Relaxed crystal structures

Mn3As2 (P-4m2), relaxed in r2SCAN:
{"group": "P-4m2", "cell": {"a": 3.68, "c": 6.458}, "sites": [["Mn", "1a", 0, 0, 0], ["Mn", "2g", 0, 0.5, 0.3424], ["As", "2g", 0, 0.5, 0.7356]]}

Mn3As2 (Pmc21), relaxed in r2SCAN:
{"group": "Pmc2_1", "cell": {"a": 3.676, "b": 7.424, "c": 6.499}, "sites": [["Mn", "2a", 0, 0.8042, 0.143], ["Mn", "2a", 0, 0.426, 0.0957], ["Mn", "2b", 0.5, 0.0738, 0.9828], ["As", "2a", 0, 0.8829, 0.7735], ["As", "2b", 0.5, 0.6166, 0.3029]]}

Mn3As2 (F-43m), relaxed in r2SCAN:
{"group": "F-43m", "cell": {"a": 11.834}, "sites": [["Mn", "16e", 0.1295, 0.1295, 0.1295], ["Mn", "16e", 0.8667, 0.8667, 0.8667], ["Mn", "16e", 0.3814, 0.3814, 0.3814], ["As", "4a", 0, 0, 0], ["As", "4b", 0.5, 0.5, 0.5], ["As", "24g", 0.003, 0.25, 0.25]]}

Mn4As3 (I-4m2), relaxed in r2SCAN:
{"group": "I-4m2", "cell": {"a": 3.671, "c": 18.457}, "sites": [["Mn", "2a", 0, 0, 0], ["Mn", "4f", 0, 0.5, 0.1147], ["Mn", "2d", 0, 0.5, 0.75], ["As", "4f", 0, 0.5, 0.906], ["As", "2c", 0, 0.5, 0.25]]}
